Relaxed structures from a DFT study of AlMe3 adsorbed on bare ZrN(100)

They can include metastable forms and reference structures, such as a clean host or a free molecule. Learned potentials proposed many of the starting structures, and made any amorphous part.

A slab (AlC3H9N52Zr52), relaxed in r2SCAN+rVV10 with the first 52 atoms held:
117
Lattice="11.6696 0 0 0 11.6696 0 0 0 28" pbc="T T F"
N 0 0 5
Zr 2.244 0.449 5
N 4.488 0.898 5
Zr 6.732 1.347 5
N 8.977 1.795 5
Zr 11.221 2.244 5
N 1.795 2.693 5
Zr 4.04 3.142 5
N 6.284 3.591 5
Zr 8.528 4.04 5
N 10.772 4.488 5
Zr 1.347 4.937 5
N 3.591 5.386 5
Zr 5.835 5.835 5
N 8.079 6.284 5
Zr 10.323 6.732 5
N 0.898 7.181 5
Zr 3.142 7.63 5
N 5.386 8.079 5
Zr 7.63 8.528 5
N 9.874 8.977 5
Zr 0.449 9.425 5
N 2.693 9.874 5
Zr 4.937 10.323 5
N 7.181 10.772 5
Zr 9.425 11.221 5
Zr 0 0 7.289
N 2.244 0.449 7.289
Zr 4.488 0.898 7.289
N 6.732 1.347 7.289
Zr 8.977 1.795 7.289
N 11.221 2.244 7.289
Zr 1.795 2.693 7.289
N 4.04 3.142 7.289
Zr 6.284 3.591 7.289
N 8.528 4.04 7.289
Zr 10.772 4.488 7.289
N 1.347 4.937 7.289
Zr 3.591 5.386 7.289
N 5.835 5.835 7.289
Zr 8.079 6.284 7.289
N 10.323 6.732 7.289
Zr 0.898 7.181 7.289
N 3.142 7.63 7.289
Zr 5.386 8.079 7.289
N 7.63 8.528 7.289
Zr 9.874 8.977 7.289
N 0.449 9.425 7.289
Zr 2.693 9.874 7.289
N 4.937 10.323 7.289
Zr 7.181 10.772 7.289
N 9.425 11.221 7.289
Zr 2.24 0.434 9.587
N 4.485 0.897 9.606
Zr 6.732 1.351 9.575
N 8.976 1.793 9.605
Zr 11.221 2.234 9.587
N 1.795 2.692 9.612
Zr 4.041 3.142 9.575
N 6.282 3.591 9.605
Zr 8.524 4.04 9.576
N 10.772 4.486 9.606
Zr 1.345 4.95 9.586
N 3.587 5.391 9.61
Zr 5.833 5.83 9.575
N 8.083 6.284 9.606
Zr 10.333 6.737 9.58
N 0.897 7.182 9.607
Zr 3.128 7.639 9.592
N 5.384 8.079 9.606
Zr 7.636 8.526 9.58
N 9.879 8.978 9.602
Zr 0.461 9.424 9.63
N 2.697 9.874 9.596
Zr 4.924 10.322 9.578
N 7.18 10.772 9.607
Zr 9.435 11.222 9.577
N 0.005 11.668 9.61
Zr 11.648 0.05 11.802
Zr 4.489 0.909 11.769
Zr 8.967 1.794 11.77
Zr 1.798 2.701 11.775
Zr 6.282 3.592 11.773
Zr 10.766 4.475 11.772
Zr 3.597 5.387 11.774
Zr 8.08 6.277 11.769
Zr 0.895 7.123 11.823
Zr 5.403 8.07 11.769
Zr 9.814 8.972 11.767
Zr 2.767 9.885 11.823
Zr 7.174 10.775 11.768
N 2.249 0.464 11.892
N 6.731 1.353 11.912
N 11.213 2.247 11.929
N 4.044 3.142 11.913
N 8.52 4.038 11.911
N 1.346 4.929 11.924
N 5.835 5.828 11.913
N 10.309 6.722 11.888
N 3.158 7.62 11.899
N 7.629 8.526 11.923
N 4.955 10.329 11.902
N 9.413 11.224 11.886
N 0.456 9.425 11.987
Al 0.717 9.395 13.893
H 3.582 9.754 14.084
H 0.949 6.612 14.198
H 11.226 0.117 14.364
C 2.579 10 14.463
C 0.439 7.516 14.576
H 11.054 7.241 14.677
H 10.095 10.494 14.692
C 11.161 10.742 14.718
H 2.58 11.072 14.681
H 2.564 9.48 15.431
H 0.845 7.596 15.593
H 11.448 10.812 15.775

A slab (AlC3H9N52Zr52), relaxed in rev-vdW-DF2 with the first 52 atoms held:
117
Lattice="11.6754 0 0 0 11.6754 0 0 0 28.014" pbc="T T F"
N 0 0 5.003
Zr 2.245 0.449 5.003
N 4.49 0.898 5.003
Zr 6.735 1.348 5.003
N 8.982 1.796 5.003
Zr 11.227 2.245 5.003
N 1.796 2.694 5.003
Zr 4.042 3.144 5.003
N 6.287 3.593 5.003
Zr 8.532 4.042 5.003
N 10.777 4.49 5.003
Zr 1.348 4.939 5.003
N 3.593 5.389 5.003
Zr 5.838 5.838 5.003
N 8.083 6.287 5.003
Zr 10.328 6.735 5.003
N 0.898 7.185 5.003
Zr 3.144 7.634 5.003
N 5.389 8.083 5.003
Zr 7.634 8.532 5.003
N 9.879 8.982 5.003
Zr 0.449 9.43 5.003
N 2.694 9.879 5.003
Zr 4.939 10.328 5.003
N 7.185 10.777 5.003
Zr 9.43 11.227 5.003
Zr 0 0 7.293
N 2.245 0.449 7.293
Zr 4.49 0.898 7.293
N 6.735 1.348 7.293
Zr 8.982 1.796 7.293
N 11.227 2.245 7.293
Zr 1.796 2.694 7.293
N 4.042 3.144 7.293
Zr 6.287 3.593 7.293
N 8.532 4.042 7.293
Zr 10.777 4.49 7.293
N 1.348 4.939 7.293
Zr 3.593 5.389 7.293
N 5.838 5.838 7.293
Zr 8.083 6.287 7.293
N 10.328 6.735 7.293
Zr 0.898 7.185 7.293
N 3.144 7.634 7.293
Zr 5.389 8.083 7.293
N 7.634 8.532 7.293
Zr 9.879 8.982 7.293
N 0.449 9.43 7.293
Zr 2.694 9.879 7.293
N 4.939 10.328 7.293
Zr 7.185 10.777 7.293
N 9.43 11.227 7.293
N 0.004 -0.001 9.614
Zr 2.243 0.435 9.588
N 4.488 0.898 9.611
Zr 6.736 1.351 9.578
N 8.981 1.795 9.611
Zr 11.227 2.238 9.586
N 1.796 2.693 9.618
Zr 4.043 3.143 9.578
N 6.285 3.593 9.612
Zr 8.528 4.042 9.578
N 10.778 4.489 9.612
Zr 1.346 4.952 9.586
N 3.59 5.393 9.617
Zr 5.836 5.834 9.577
N 8.087 6.287 9.613
Zr 10.338 6.74 9.584
N 0.897 7.184 9.608
Zr 3.129 7.643 9.595
N 5.387 8.083 9.613
Zr 7.638 8.531 9.581
N 9.882 8.982 9.609
Zr 0.461 9.426 9.631
N 2.699 9.879 9.6
Zr 4.928 10.327 9.58
N 7.183 10.777 9.614
Zr 9.438 11.227 9.578
Zr 11.656 0.046 11.797
Zr 4.491 0.91 11.775
Zr 8.972 1.795 11.777
Zr 1.799 2.7 11.781
Zr 6.285 3.594 11.78
Zr 10.77 4.478 11.778
Zr 3.6 5.389 11.78
Zr 8.084 6.281 11.777
Zr 0.898 7.13 11.829
Zr 5.403 8.075 11.777
Zr 9.824 8.979 11.774
Zr 2.76 9.891 11.828
Zr 7.178 10.781 11.775
N 2.249 0.463 11.897
N 6.735 1.353 11.912
N 11.219 2.247 11.926
N 4.046 3.144 11.913
N 8.525 4.04 11.912
N 1.347 4.931 11.919
N 5.839 5.832 11.914
N 10.315 6.726 11.893
N 3.159 7.624 11.903
N 7.633 8.531 11.921
N 4.955 10.335 11.903
N 9.419 11.23 11.888
N 0.454 9.429 11.991
Al 0.722 9.352 13.913
H 3.586 9.83 14.078
H 1.014 6.525 14.156
H 11.116 11.657 14.439
C 2.571 10.021 14.483
C 0.518 7.435 14.559
H 11.138 7.162 14.72
H 10.028 10.298 14.702
H 2.525 11.096 14.723
C 11.088 10.597 14.773
H 2.602 9.477 15.446
H 0.984 7.524 15.559
H 11.336 10.643 15.85

A slab (AlC3H9N52Zr52), relaxed in vdW-DF2 with the first 52 atoms held:
117
Lattice="11.9497 0 0 0 11.9497 0 0 0 28.672" pbc="T T F"
N 0 0 5.12
Zr 2.298 0.46 5.12
N 4.596 0.92 5.12
Zr 6.894 1.379 5.12
N 9.192 1.838 5.12
Zr 11.49 2.298 5.12
N 1.838 2.758 5.12
Zr 4.137 3.217 5.12
N 6.435 3.677 5.12
Zr 8.733 4.137 5.12
N 11.03 4.596 5.12
Zr 1.379 5.056 5.12
N 3.677 5.515 5.12
Zr 5.975 5.975 5.12
N 8.273 6.435 5.12
Zr 10.571 6.894 5.12
N 0.92 7.353 5.12
Zr 3.217 7.813 5.12
N 5.515 8.273 5.12
Zr 7.813 8.733 5.12
N 10.111 9.192 5.12
Zr 0.46 9.651 5.12
N 2.758 10.111 5.12
Zr 5.056 10.571 5.12
N 7.353 11.03 5.12
Zr 9.651 11.49 5.12
Zr 0 0 7.464
N 2.298 0.46 7.464
Zr 4.596 0.92 7.464
N 6.894 1.379 7.464
Zr 9.192 1.838 7.464
N 11.49 2.298 7.464
Zr 1.838 2.758 7.464
N 4.137 3.217 7.464
Zr 6.435 3.677 7.464
N 8.733 4.137 7.464
Zr 11.03 4.596 7.464
N 1.379 5.056 7.464
Zr 3.677 5.515 7.464
N 5.975 5.975 7.464
Zr 8.273 6.435 7.464
N 10.571 6.894 7.464
Zr 0.92 7.353 7.464
N 3.217 7.813 7.464
Zr 5.515 8.273 7.464
N 7.813 8.733 7.464
Zr 10.111 9.192 7.464
N 0.46 9.651 7.464
Zr 2.758 10.111 7.464
N 5.056 10.571 7.464
Zr 7.353 11.03 7.464
N 9.651 11.49 7.464
N 0.004 -0.001 9.848
Zr 2.299 0.443 9.816
Zr 6.894 1.385 9.805
Zr 11.489 2.292 9.812
Zr 4.141 3.217 9.804
Zr 8.726 4.138 9.805
Zr 1.378 5.071 9.812
Zr 5.975 5.971 9.804
Zr 10.583 6.902 9.818
N 0.918 7.349 9.842
Zr 3.199 7.824 9.827
Zr 7.821 8.732 9.812
N 10.113 9.192 9.849
N 2.762 10.11 9.843
Zr 5.04 10.57 9.814
Zr 9.658 11.487 9.808
N 4.594 0.92 9.853
N 9.191 1.836 9.853
N 1.838 2.758 9.861
N 6.434 3.679 9.854
N 11.031 4.595 9.854
N 3.676 5.52 9.857
N 8.278 6.437 9.858
N 5.513 8.273 9.858
Zr 0.472 9.642 9.883
N 7.349 11.031 9.856
Zr 11.93 0.062 12.065
Zr 4.596 0.937 12.066
Zr 9.18 1.835 12.067
Zr 1.844 2.768 12.07
Zr 6.435 3.68 12.073
Zr 11.02 4.575 12.066
Zr 3.693 5.515 12.068
Zr 8.277 6.428 12.071
Zr 0.923 7.28 12.118
Zr 5.533 8.263 12.07
Zr 10.046 9.198 12.071
Zr 2.825 10.128 12.117
Zr 7.34 11.037 12.068
N 2.302 0.475 12.163
N 6.892 1.387 12.178
N 11.484 2.299 12.19
N 4.143 3.219 12.179
N 8.725 4.135 12.178
N 1.381 5.044 12.177
N 5.978 5.969 12.18
N 10.558 6.881 12.163
N 3.235 7.804 12.17
N 7.812 8.733 12.192
N 5.064 10.579 12.18
N 9.641 11.499 12.16
N 0.461 9.648 12.338
Al 0.684 9.471 14.288
H 1.214 6.635 14.467
H 3.464 10.171 14.49
C 0.676 7.501 14.883
C 2.453 10.306 14.909
H 10.111 9.989 14.98
H 11.606 7.16 15.09
H 2.341 11.379 15.095
H 11.047 11.469 15.061
C 11.11 10.384 15.224
H 1.17 7.635 15.855
H 2.543 9.82 15.89
H 11.229 10.242 16.306
